Relaxed structures: In0.125Al0.5625Ga0.3125As/In0.125Al0.4375Ga0.4375As on InP(001)

Each layer is strained to the substrate's lattice, and an alloy is one quasirandom cell.

A superlattice of the two layers (Al26As48Ga15In7), relaxed in r2SCAN:
96
Lattice="8.3226 0 0 0 8.3226 0 0 0 33.2386" pbc="T T T"
Al 0.018 4.187 0.678
Al 4.145 4.184 0.722
In 0.021 8.305 0.67
Al 4.141 8.298 0.689
As 6.253 4.268 2.013
As 2.072 4.165 2.104
As 6.149 8.223 2.082
As 2.174 -0.001 2.173
Al 2.094 2.093 3.499
In 6.228 2.099 3.492
Al 2.094 6.233 3.499
Ga 6.229 6.232 3.504
As 0.092 2.079 4.927
As 0.002 6.246 4.859
As 4.158 6.229 4.885
As 4.065 2.091 4.956
Ga 0.016 4.174 6.256
Al 4.149 4.171 6.263
Ga 0.015 8.312 6.263
Ga 4.147 8.309 6.269
As 6.246 0.001 7.623
As 2.094 4.174 7.626
As 6.233 4.165 7.597
As 2.078 8.314 7.653
Al 2.092 2.097 8.981
Ga 6.232 2.095 8.974
Al 2.091 6.231 8.976
Al 6.231 6.23 8.975
As 0.002 2.171 10.311
As 0.01 6.151 10.279
As 4.15 6.252 10.344
As 4.162 2.072 10.376
Al 0.017 4.179 11.738
Al 4.148 4.178 11.704
Al 4.146 8.306 11.747
In 0.022 8.308 11.761
As 6.224 4.254 13.031
As 2.106 4.159 13.119
As 6.141 8.229 13.163
As 2.189 0.002 13.25
Al 2.115 6.207 14.542
Ga 6.199 6.201 14.541
Al 2.121 2.116 14.552
In 6.203 2.119 14.552
As 8.319 6.137 15.84
As 0.1 2.186 15.935
As 4.156 6.214 15.971
As 4.062 2.099 16.065
Al 0.014 4.185 17.345
In 0.009 8.294 17.336
Al 4.149 4.179 17.394
Ga 4.145 8.298 17.362
As 2.071 4.191 18.743
As 6.253 4.166 18.725
As 2.166 8.295 18.815
As 6.15 8.316 18.797
Al 2.091 2.094 20.086
Al 6.231 2.093 20.107
Al 6.231 6.229 20.123
Ga 2.094 6.229 20.16
As 0.017 2.079 21.435
As 4.144 2.093 21.45
As 4.17 6.231 21.509
As 8.316 6.243 21.492
Ga 0.016 0.02 22.834
Ga 4.146 0.021 22.837
Al 0.015 4.14 22.829
Ga 4.145 4.141 22.836
As 6.235 4.062 24.137
As 2.079 0.001 24.236
As 6.244 0.094 24.162
As 2.092 4.16 24.214
Ga 2.095 2.091 25.597
Al 6.227 2.091 25.591
Ga 2.097 6.231 25.605
In 6.225 6.23 25.598
As 8.318 2.174 26.922
As 4.162 2.071 26.991
As 0.097 6.15 27.019
As 4.067 6.251 27.085
In 0.011 0.026 28.425
Ga 4.138 0.022 28.423
Al 0.019 4.138 28.406
Al 4.144 4.14 28.377
As 6.222 4.154 29.738
As 2.102 4.123 29.764
As 2.174 0.027 29.898
As 6.139 0.005 29.873
Ga 2.118 6.2 31.133
Al 6.203 6.203 31.149
Al 2.12 2.116 31.214
Al 6.202 2.117 31.175
As 0.012 6.141 32.426
As 8.314 2.186 32.478
As 4.171 2.102 32.613
As 4.146 6.218 32.557
